Relaxed structures from a DFT study of an O vacancy in a stack of monoclinic HfO2(010) between Pt(111) electrodes

They can include metastable forms and reference structures, such as a clean host or a free molecule. Learned potentials proposed many of the starting structures, and made any amorphous part.

A periodic cell (Hf56O111Pt80, net moment 26.8 μB), relaxed in HSE06:
247
Lattice="10.9768 0 0 3.1423 9.7328 0 -0.1696 0.1661 30.4492" pbc="T T T"
Pt 6.3 4.659 0.01
Pt 9.378 9.639 0.044
Pt 6.705 9.674 -0.001
Pt 7.578 2.237 0.089
Pt 10.307 2.364 0.059
Pt 9.12 4.822 0.052
Pt 2.412 7.245 0.111
Pt 5.19 7.171 0.092
Pt 10.61 7.275 0.051
Pt 12.037 9.639 0.095
Pt 3.88 9.708 0.19
Pt 2.187 3.941 2.235
Pt 4.926 3.885 2.242
Pt 3.483 1.458 2.265
Pt 3.694 6.336 2.291
Pt 6.461 6.314 2.281
Pt 5.154 8.803 2.347
Pt 6.182 1.446 2.388
Pt 0.738 1.521 2.388
Pt 7.696 3.879 2.362
Pt 10.433 3.889 2.351
Pt 9.194 6.321 2.362
Pt 11.92 6.362 2.381
Pt 7.923 8.747 2.368
Pt 8.945 1.466 2.491
Pt 10.648 8.784 2.463
Pt 13.389 8.794 2.452
Pt 3.54 3.051 4.514
Pt 5.027 5.476 4.537
Pt 2.068 0.612 4.631
Pt 4.793 0.623 4.614
Pt 6.291 3.032 4.587
Pt 11.774 3.053 4.633
Pt 2.309 5.47 4.575
Pt 7.776 5.502 4.593
Pt 6.488 7.915 4.566
Pt 10.307 0.626 4.747
Pt 9.037 3.063 4.719
Pt 10.528 5.49 4.652
Pt 3.75 7.909 4.683
Pt 9.268 7.929 4.67
Pt 12.017 7.93 4.691
Pt 7.558 0.629 4.792
Pt 4.901 2.192 6.83
Pt 3.64 4.651 6.796
Pt 6.43 4.656 6.781
Pt 5.142 7.094 6.839
Pt 2.157 2.189 6.873
Pt 9.164 4.669 6.949
Pt 11.873 4.664 6.883
Pt 7.914 7.065 6.854
Pt 6.572 9.466 6.884
Pt 10.39 2.206 7.019
Pt 7.708 2.267 7.01
Pt 2.411 7.084 7.005
Pt 10.628 7.109 6.959
Pt 3.816 9.499 6.969
Pt 9.297 9.516 7.002
Pt 12.055 9.501 7.087
Pt 5.093 3.847 8.99
Pt 3.517 1.262 9.134
Pt 2.366 3.846 9.056
Pt 6.521 6.236 9.078
Pt 0.716 1.238 9.216
Pt 6.315 1.427 9.158
Pt 3.809 6.284 9.238
Pt 7.912 8.529 9.238
Pt 10.557 3.842 9.349
Pt 7.856 3.925 9.329
Pt 12.03 6.266 9.265
Pt 10.701 8.695 9.335
Pt 9.342 6.24 9.445
Pt 5.174 8.606 9.375
Pt 13.44 8.633 9.507
Pt 9.022 1.376 9.576
O 3.571 0.956 11.139
O 6.331 1.79 11.119
O 2.376 3.739 11.062
O 0.873 1.273 11.236
O 4.335 6.012 11.202
O 7.55 4.4 11.374
O 10.259 8.825 11.385
O 7.735 7.971 11.454
Hf 11.496 3.144 11.659
Hf 6.322 6.153 11.76
Hf 12.301 8.82 11.896
Hf 5.309 0.261 11.951
Hf 7.953 2.546 12.084
Hf 9.535 6.968 12.161
Hf 5.245 9.677 12.161
Hf 3.475 4.651 12.44
O 11.635 7.138 12.723
O 9.966 2.477 12.844
O 5.464 4.767 13.032
O 2.974 8.975 13.214
O 8.507 0.466 13.316
O 5.414 7.758 13.268
O 3.768 0.101 13.36
O 1.438 4.073 13.363
O 10.045 5.401 13.441
O 7.742 6.415 13.382
O 6.129 1.539 13.495
O 3.807 3 13.595
O 9.241 8.533 13.646
O 1.411 1.225 13.683
O 2.961 6.087 13.735
O 7.722 3.457 13.885
Hf 10.374 1.047 14.296
Hf 11.935 5.837 14.33
Hf 7.269 8.221 14.45
Hf 5.676 3.346 14.482
Hf 8.523 5.027 14.826
Hf 3.823 7.603 14.754
Hf 6.974 0.261 14.899
Hf 2.284 2.638 14.892
O 11.194 2.496 15.52
O 12.729 7.407 15.51
O 6.508 4.902 15.603
O 8.159 9.705 15.684
O 8.87 0.762 15.896
O 10.481 5.623 15.931
O 5.733 8.088 15.89
O 3.394 9.311 15.948
O 4.205 3.194 16.043
O 1.83 4.431 15.986
O 8.083 6.806 15.998
O 6.534 1.979 16.088
O 4.18 6.179 16.295
O 2.623 1.259 16.383
O 8.902 3.737 16.415
O 10.409 8.58 16.445
Hf 10.929 3.798 17.034
Hf 6.145 6.302 16.978
Hf 12.462 8.737 17.008
Hf 4.639 1.387 17.077
Hf 9.716 6.896 17.307
Hf 3.366 4.63 17.435
Hf 4.928 9.475 17.443
Hf 8.092 2.22 17.487
O 10.116 2.287 18.142
O 5.383 4.856 18.194
O 6.992 9.602 18.212
O 11.518 7.323 18.287
O 1.487 4.036 18.512
O 3.026 8.926 18.485
O 8.501 0.419 18.635
O 6.186 1.622 18.608
O 3.843 2.872 18.614
O 10.119 5.211 18.581
O 8.027 6.82 18.601
O 5.381 7.691 18.592
O 2.975 6.042 18.883
O 1.494 1.09 18.958
O 7.744 3.6 18.957
Hf 10.472 0.965 19.645
Hf 5.724 3.477 19.633
Hf 11.99 5.835 19.636
Hf 7.16 8.299 19.748
Hf 2.314 2.627 20.065
Hf 8.59 5.101 20.118
Hf 3.81 7.489 20.068
Hf 7.103 0.426 20.195
O 6.578 4.986 20.74
O 8.253 9.742 20.657
O 11.286 2.471 20.76
O 12.822 7.348 20.781
O 4.224 3.199 21.106
O 10.463 5.68 21.105
O 5.711 8.079 21.124
O 8.929 0.833 21.157
O 1.842 4.422 21.163
O 8.106 6.91 21.239
O 3.41 9.297 21.181
O 6.573 2.043 21.289
O 2.707 1.222 21.509
O 8.925 3.698 21.527
O 4.219 6.098 21.478
O 10.478 8.599 21.478
Hf 10.906 3.851 22.234
Hf 4.666 1.442 22.288
Hf 6.191 6.309 22.287
Hf 12.496 8.746 22.259
Hf 3.372 4.615 22.638
Hf 9.673 7.125 22.706
Hf 4.951 9.508 22.699
Hf 8.124 2.215 22.797
O 7.039 9.607 23.335
O 10.121 2.354 23.389
O 5.363 4.796 23.364
O 11.669 7.245 23.357
O 3.827 2.821 23.702
O 1.473 4.033 23.702
O 10.082 5.295 23.694
O 5.377 7.709 23.712
O 3.05 8.919 23.687
O 8.531 0.401 23.826
O 6.204 1.627 23.836
O 7.763 6.59 23.755
O 7.708 3.679 24.04
O 3.012 6.013 24.024
O 1.534 1.113 24.162
O 9.439 8.394 24.323
Hf 5.717 3.428 24.834
Hf 12.005 5.805 24.788
Hf 10.46 0.933 24.894
Hf 7.384 8.356 24.897
Hf 8.551 5.167 25.214
Hf 3.845 7.477 25.234
Hf 2.323 2.679 25.32
Hf 7.088 0.176 25.54
O 6.597 4.926 25.912
O 11.311 2.418 26.009
O 12.923 7.042 26.071
O 8.201 9.824 26.059
O 4.229 3.102 26.195
O 10.387 5.677 26.188
O 5.772 8.098 26.169
O 8.945 0.746 26.295
O 3.421 9.224 26.291
O 8.952 3.558 26.352
O 1.767 4.408 26.407
O 4.275 6.026 26.64
O 8.104 6.886 26.593
O 6.572 2.023 26.733
O 2.649 1.335 26.788
O 10.593 8.59 27.134
Hf 10.718 3.802 27.383
Hf 6.2 6.307 27.436
Hf 4.589 1.529 27.502
Hf 5.039 9.41 27.723
Hf 2.571 5.813 27.778
Hf 9.838 6.865 27.949
Hf 7.768 3.208 28.017
Hf 12.587 9.468 27.993
O 6.344 4.6 28.446
O 9.007 4.936 28.399
O 11.509 5.496 28.387
O 9.68 2.388 28.481
O 13.133 7.621 28.518
O 6.928 9.624 28.455
O 5.039 7.537 28.551
O 0.282 0.326 28.652
Pt 4.735 2.442 30.154
Pt 3.433 4.888 30.195
Pt 2.032 2.539 30.443
Pt 11.741 4.984 30.426
Pt 7.773 7.369 30.367

A periodic cell (Hf56O111Pt80, net moment 28.2 μB), relaxed in HSE06:
247
Lattice="10.9768 0 0 3.1423 9.7328 0 -0.1696 0.1661 30.4492" pbc="T T T"
Pt 2.21 2.361 0.012
Pt 6.309 4.64 0.017
Pt 10.615 7.258 0.046
Pt 6.709 9.665 0.017
Pt 7.587 2.218 0.097
Pt 10.313 2.348 0.053
Pt 9.129 4.808 0.054
Pt 2.415 7.23 0.111
Pt 5.193 7.154 0.101
Pt 9.387 9.623 0.062
Pt 12.049 9.619 0.07
Pt 3.877 9.692 0.191
Pt 2.201 3.935 2.243
Pt 3.498 1.455 2.281
Pt 4.941 3.878 2.254
Pt 10.446 3.884 2.346
Pt 3.707 6.327 2.294
Pt 6.472 6.304 2.292
Pt 5.168 8.794 2.35
Pt 6.201 1.436 2.405
Pt 0.749 1.515 2.384
Pt 7.71 3.871 2.365
Pt 9.205 6.314 2.37
Pt 11.932 6.355 2.381
Pt 7.936 8.743 2.385
Pt 13.401 8.784 2.448
Pt 8.961 1.457 2.483
Pt 10.662 8.773 2.46
Pt 3.551 3.046 4.527
Pt 5.036 5.474 4.542
Pt 2.079 0.609 4.631
Pt 4.802 0.616 4.628
Pt 6.301 3.028 4.596
Pt 11.785 3.052 4.633
Pt 2.318 5.466 4.581
Pt 7.785 5.495 4.601
Pt 6.5 7.91 4.576
Pt 10.325 0.624 4.734
Pt 9.048 3.057 4.713
Pt 10.535 5.485 4.652
Pt 3.76 7.904 4.68
Pt 9.281 7.925 4.683
Pt 12.027 7.924 4.691
Pt 7.571 0.623 4.789
Pt 4.908 2.185 6.839
Pt 3.647 4.646 6.804
Pt 6.434 4.649 6.787
Pt 5.148 7.088 6.839
Pt 2.164 2.186 6.878
Pt 11.877 4.659 6.887
Pt 7.919 7.058 6.866
Pt 6.58 9.46 6.893
Pt 10.398 2.206 7.011
Pt 7.715 2.264 7.008
Pt 9.166 4.66 6.953
Pt 2.417 7.078 7.006
Pt 10.636 7.103 6.968
Pt 3.823 9.497 6.96
Pt 9.303 9.506 7.009
Pt 12.065 9.504 7.072
Pt 5.094 3.843 8.995
Pt 3.518 1.255 9.14
Pt 6.323 1.429 9.149
Pt 2.367 3.839 9.066
Pt 6.521 6.226 9.082
Pt 0.718 1.241 9.21
Pt 3.811 6.28 9.242
Pt 7.865 3.924 9.343
Pt 12.033 6.26 9.265
Pt 7.913 8.511 9.263
Pt 10.69 8.684 9.332
Pt 10.566 3.833 9.356
Pt 5.173 8.606 9.355
Pt 9.026 1.375 9.549
Pt 9.349 6.226 9.457
Pt 13.435 8.634 9.485
O 3.561 0.951 11.138
O 6.335 1.79 11.099
O 2.379 3.742 11.065
O 0.866 1.277 11.224
O 4.347 6.014 11.2
O 7.538 4.376 11.374
O 7.763 7.993 11.404
O 10.289 8.845 11.371
Hf 11.501 3.143 11.688
Hf 6.335 6.147 11.773
Hf 5.31 0.276 11.949
Hf 12.333 8.828 11.906
Hf 7.923 2.532 12.164
Hf 9.56 6.995 12.179
Hf 5.228 9.691 12.202
Hf 3.478 4.658 12.451
O 11.653 7.157 12.726
O 9.954 2.488 12.847
O 5.47 4.79 13.043
O 3.022 9.011 13.185
O 8.527 0.47 13.313
O 5.43 7.77 13.264
O 3.774 0.117 13.358
O 1.446 4.095 13.364
O 7.762 6.45 13.368
O 6.184 1.594 13.462
O 10.059 5.435 13.462
O 3.824 3.019 13.61
O 9.24 8.576 13.613
O 1.418 1.285 13.666
O 2.975 6.094 13.738
O 7.735 3.509 13.909
Hf 10.39 1.061 14.318
Hf 11.94 5.855 14.366
Hf 5.692 3.384 14.513
Hf 7.273 8.236 14.468
Hf 3.841 7.593 14.782
Hf 6.987 0.278 14.905
Hf 2.293 2.674 14.913
Hf 8.549 5.081 14.871
O 11.199 2.531 15.525
O 12.757 7.445 15.467
O 6.521 4.95 15.609
O 8.174 9.733 15.667
O 8.881 0.796 15.878
O 5.741 8.092 15.894
O 3.407 9.338 15.928
O 1.831 4.467 15.985
O 10.474 5.675 15.965
O 8.111 6.866 15.995
O 6.538 2.001 16.073
O 4.207 3.216 16.053
O 4.167 6.204 16.324
O 2.625 1.273 16.37
O 8.899 3.758 16.42
O 10.443 8.587 16.391
Hf 10.916 3.849 17.039
Hf 6.179 6.319 17.032
Hf 12.47 8.749 16.995
Hf 4.642 1.4 17.079
Hf 9.679 6.998 17.405
Hf 4.931 9.491 17.45
Hf 8.093 2.227 17.495
Hf 3.375 4.653 17.458
O 10.111 2.319 18.148
O 5.382 4.837 18.191
O 11.609 7.272 18.2
O 6.977 9.608 18.185
O 1.477 4.059 18.51
O 7.847 6.646 18.531
O 3.032 8.936 18.477
O 8.506 0.416 18.595
O 6.176 1.63 18.584
O 3.831 2.865 18.62
O 10.103 5.269 18.604
O 5.374 7.712 18.59
O 3.005 6.024 18.932
O 1.486 1.103 18.955
O 7.74 3.586 18.965
Hf 10.448 0.97 19.634
Hf 5.723 3.455 19.641
Hf 11.994 5.852 19.638
Hf 7.238 8.291 19.695
Hf 7.032 0.311 20.124
Hf 2.301 2.633 20.066
Hf 8.574 5.089 20.112
Hf 3.832 7.511 20.066
O 11.268 2.479 20.745
O 8.172 9.786 20.713
O 6.565 4.961 20.758
O 12.811 7.376 20.76
O 8.901 0.794 21.117
O 4.214 3.213 21.111
O 10.464 5.67 21.119
O 5.752 8.093 21.108
O 1.835 4.428 21.167
O 8.118 6.892 21.217
O 3.415 9.306 21.185
O 6.552 2.003 21.259
O 2.674 1.26 21.541
O 8.917 3.685 21.523
O 4.212 6.131 21.499
O 10.454 8.597 21.529
Hf 10.9 3.843 22.223
Hf 12.484 8.747 22.248
Hf 4.663 1.438 22.266
Hf 6.193 6.319 22.26
Hf 3.371 4.617 22.63
Hf 8.1 2.187 22.747
Hf 9.672 7.106 22.699
Hf 4.956 9.504 22.684
O 7.031 9.616 23.35
O 10.111 2.329 23.364
O 5.362 4.804 23.356
O 11.671 7.228 23.356
O 3.822 2.837 23.713
O 1.467 4.025 23.703
O 10.08 5.275 23.704
O 7.759 6.581 23.747
O 5.38 7.708 23.718
O 3.043 8.908 23.694
O 8.52 0.392 23.811
O 6.195 1.614 23.837
O 7.705 3.651 24.03
O 3.009 6.003 24.04
O 1.528 1.093 24.174
O 9.432 8.375 24.337
Hf 5.706 3.427 24.803
Hf 12 5.796 24.776
Hf 10.451 0.937 24.864
Hf 7.376 8.352 24.878
Hf 8.541 5.143 25.192
Hf 3.84 7.479 25.22
Hf 2.325 2.665 25.307
Hf 7.081 0.175 25.518
O 6.591 4.911 25.901
O 11.302 2.411 25.997
O 12.915 7.026 26.086
O 8.197 9.811 26.065
O 4.235 3.088 26.197
O 10.383 5.661 26.191
O 5.766 8.095 26.17
O 8.941 0.739 26.271
O 3.39 9.207 26.32
O 8.943 3.553 26.36
O 1.765 4.388 26.408
O 4.275 6.02 26.635
O 8.103 6.867 26.605
O 2.646 1.325 26.791
O 6.578 1.999 26.76
O 10.611 8.577 27.13
Hf 10.719 3.79 27.369
Hf 6.196 6.287 27.411
Hf 4.595 1.517 27.489
Hf 5.049 9.397 27.723
Hf 2.575 5.783 27.759
Hf 9.846 6.85 27.921
Hf 12.622 9.416 27.921
Hf 7.771 3.193 28.019
O 9.009 4.931 28.415
O 11.516 5.473 28.391
O 9.689 2.385 28.483
O 6.353 4.596 28.453
O 13.153 7.584 28.526
O 6.929 9.628 28.477
O 5.077 7.525 28.564
O 0.29 0.304 28.661
Pt 4.745 2.43 30.178
Pt 3.441 4.874 30.205
Pt 11.747 4.972 30.426
Pt 7.779 7.364 30.409

A periodic cell (Hf56O112Pt80, net moment 27.7 μB), relaxed in HSE06:
248
Lattice="10.9768 0 0 3.1423 9.7328 0 -0.1696 0.1661 30.4492" pbc="T T T"
Pt 2.203 2.351 0.025
Pt 6.304 4.625 0.022
Pt 7.941 7.199 -0.001
Pt 10.608 7.249 0.039
Pt 12.048 9.601 0.033
Pt 6.699 9.659 0.033
Pt 7.589 2.204 0.108
Pt 10.312 2.338 0.056
Pt 9.125 4.803 0.059
Pt 5.182 7.142 0.11
Pt 2.404 7.216 0.124
Pt 9.385 9.614 0.073
Pt 3.855 9.68 0.176
Pt 3.5 1.459 2.296
Pt 2.206 3.935 2.252
Pt 4.949 3.877 2.268
Pt 10.451 3.89 2.348
Pt 3.716 6.324 2.3
Pt 6.478 6.301 2.301
Pt 5.173 8.795 2.343
Pt 6.207 1.435 2.416
Pt 0.749 1.514 2.37
Pt 7.716 3.869 2.366
Pt 9.211 6.318 2.377
Pt 11.937 6.355 2.382
Pt 7.94 8.747 2.397
Pt 13.404 8.781 2.439
Pt 8.967 1.454 2.473
Pt 10.669 8.771 2.452
Pt 3.557 3.047 4.541
Pt 5.043 5.476 4.547
Pt 2.084 0.61 4.624
Pt 4.807 0.616 4.639
Pt 6.307 3.028 4.606
Pt 11.792 3.055 4.631
Pt 2.324 5.468 4.585
Pt 7.791 5.493 4.602
Pt 10.541 5.487 4.647
Pt 6.507 7.913 4.579
Pt 10.336 0.627 4.718
Pt 9.054 3.055 4.707
Pt 3.765 7.906 4.672
Pt 9.29 7.928 4.69
Pt 12.032 7.927 4.686
Pt 7.579 0.623 4.783
Pt 4.913 2.184 6.85
Pt 3.652 4.647 6.809
Pt 6.437 4.648 6.792
Pt 5.152 7.087 6.834
Pt 2.17 2.185 6.878
Pt 9.169 4.657 6.948
Pt 11.88 4.659 6.887
Pt 7.922 7.055 6.868
Pt 3.828 9.498 6.946
Pt 6.587 9.459 6.896
Pt 10.403 2.209 6.999
Pt 7.719 2.265 7.006
Pt 2.422 7.078 7.002
Pt 10.643 7.104 6.965
Pt 9.309 9.503 7.013
Pt 12.07 9.509 7.058
Pt 5.096 3.844 9.001
Pt 3.526 1.25 9.147
Pt 6.331 1.438 9.148
Pt 2.367 3.834 9.069
Pt 6.519 6.225 9.083
Pt 0.725 1.245 9.197
Pt 3.811 6.281 9.242
Pt 7.87 3.928 9.349
Pt 12.034 6.258 9.256
Pt 7.916 8.504 9.271
Pt 5.173 8.608 9.326
Pt 10.683 8.681 9.328
Pt 10.573 3.828 9.358
Pt 9.353 6.22 9.438
Pt 9.033 1.377 9.518
Pt 13.43 8.638 9.466
O 3.556 0.943 11.138
O 6.344 1.79 11.093
O 2.379 3.745 11.059
O 0.867 1.272 11.202
O 4.348 6.022 11.193
O 7.547 4.381 11.367
O 7.777 8.003 11.372
O 10.303 8.856 11.355
Hf 11.508 3.132 11.712
Hf 6.333 6.158 11.793
Hf 12.348 8.832 11.918
Hf 5.312 0.285 11.958
Hf 7.915 2.54 12.199
Hf 9.567 7.011 12.194
Hf 5.215 9.699 12.233
Hf 3.481 4.659 12.452
O 11.659 7.166 12.718
O 9.944 2.487 12.836
O 5.477 4.792 13.032
O 5.439 7.768 13.245
O 3.051 9.032 13.158
O 8.534 0.468 13.307
O 3.772 0.12 13.365
O 1.447 4.105 13.355
O 10.058 5.446 13.448
O 7.77 6.475 13.369
O 6.199 1.615 13.45
O 1.414 1.33 13.637
O 3.832 3.029 13.613
O 9.239 8.598 13.592
O 2.986 6.09 13.731
O 7.742 3.533 13.917
Hf 10.393 1.067 14.335
Hf 11.935 5.859 14.381
Hf 5.7 3.398 14.53
Hf 7.277 8.242 14.495
Hf 3.844 7.58 14.792
Hf 6.996 0.286 14.915
Hf 2.296 2.696 14.922
Hf 8.566 5.111 14.901
O 12.776 7.466 15.417
O 11.195 2.548 15.517
O 6.52 4.976 15.594
O 8.185 9.734 15.675
O 8.883 0.819 15.864
O 10.473 5.665 15.939
O 5.732 8.09 15.886
O 3.407 9.352 15.905
O 1.833 4.48 15.979
O 8.119 6.893 16.017
O 6.535 2.011 16.066
O 4.203 3.227 16.054
O 2.618 1.279 16.347
O 4.141 6.214 16.338
O 10.482 8.569 16.325
O 8.883 3.769 16.426
Hf 10.903 3.881 17.037
Hf 12.477 8.744 16.977
Hf 4.631 1.414 17.083
Hf 6.175 6.311 17.056
Hf 8.089 2.231 17.504
Hf 3.367 4.659 17.474
Hf 9.663 7.078 17.481
Hf 4.925 9.503 17.454
O 10.105 2.34 18.145
O 11.695 7.205 18.106
O 5.371 4.808 18.177
O 6.932 9.635 18.171
O 1.47 4.069 18.505
O 7.735 6.508 18.533
O 3.035 8.939 18.468
O 8.516 0.417 18.568
O 6.163 1.637 18.572
O 3.814 2.854 18.623
O 10.097 5.296 18.606
O 5.371 7.723 18.582
O 1.469 1.117 18.95
O 7.735 3.565 18.986
O 3.031 6.002 18.973
O 9.333 8.425 18.977
Hf 10.426 0.975 19.621
Hf 11.994 5.864 19.628
Hf 7.298 8.29 19.644
Hf 5.716 3.44 19.652
Hf 6.979 0.237 20.075
Hf 2.282 2.638 20.066
Hf 8.553 5.098 20.094
Hf 3.842 7.529 20.06
O 11.246 2.492 20.733
O 12.788 7.41 20.729
O 8.109 9.82 20.749
O 6.542 4.953 20.767
O 8.885 0.785 21.095
O 4.193 3.228 21.117
O 10.456 5.684 21.118
O 5.761 8.1 21.1
O 1.82 4.439 21.167
O 8.107 6.882 21.227
O 3.41 9.316 21.184
O 6.527 2.004 21.259
O 8.906 3.695 21.526
O 4.191 6.163 21.523
O 2.644 1.288 21.563
O 10.433 8.634 21.607
Hf 10.887 3.851 22.207
Hf 6.189 6.331 22.239
Hf 12.47 8.756 22.235
Hf 4.652 1.443 22.258
Hf 3.361 4.625 22.622
Hf 8.082 2.182 22.705
Hf 9.663 7.105 22.69
Hf 4.954 9.5 22.665
O 10.104 2.327 23.346
O 5.353 4.812 23.353
O 11.674 7.221 23.354
O 7.02 9.627 23.365
O 3.812 2.852 23.723
O 1.456 4.029 23.703
O 10.075 5.274 23.712
O 5.378 7.712 23.728
O 3.033 8.903 23.696
O 8.511 0.401 23.8
O 7.75 6.582 23.752
O 6.184 1.606 23.858
O 7.695 3.639 24.025
O 3.001 5.997 24.065
O 1.516 1.083 24.178
O 9.424 8.367 24.356
Hf 10.439 0.947 24.831
Hf 5.693 3.436 24.786
Hf 11.991 5.802 24.766
Hf 7.364 8.355 24.869
Hf 8.528 5.135 25.171
Hf 3.84 7.481 25.206
Hf 2.318 2.656 25.29
Hf 7.068 0.196 25.483
O 6.581 4.912 25.895
O 11.289 2.407 25.985
O 12.899 7.033 26.114
O 8.19 9.81 26.075
O 8.935 0.727 26.249
O 4.229 3.085 26.202
O 10.374 5.654 26.194
O 5.758 8.097 26.18
O 3.371 9.191 26.331
O 8.927 3.555 26.368
O 1.755 4.375 26.402
O 4.272 6.019 26.636
O 8.098 6.863 26.619
O 2.635 1.319 26.791
O 6.577 1.992 26.781
O 10.622 8.562 27.13
Hf 10.716 3.786 27.347
Hf 6.192 6.279 27.399
Hf 4.591 1.513 27.476
Hf 2.583 5.734 27.744
Hf 5.04 9.397 27.728
Hf 12.63 9.294 27.815
Hf 9.841 6.839 27.898
Hf 7.774 3.187 28.023
O 8.99 4.947 28.43
O 11.517 5.446 28.399
O 9.7 2.43 28.503
O 6.347 4.591 28.46
O 6.915 9.645 28.499
O 5.107 7.524 28.58
O 13.179 7.515 28.552
O 0.251 0.268 28.652
Pt 4.743 2.42 30.207
Pt 3.438 4.86 30.218
Pt 11.741 4.965 30.43
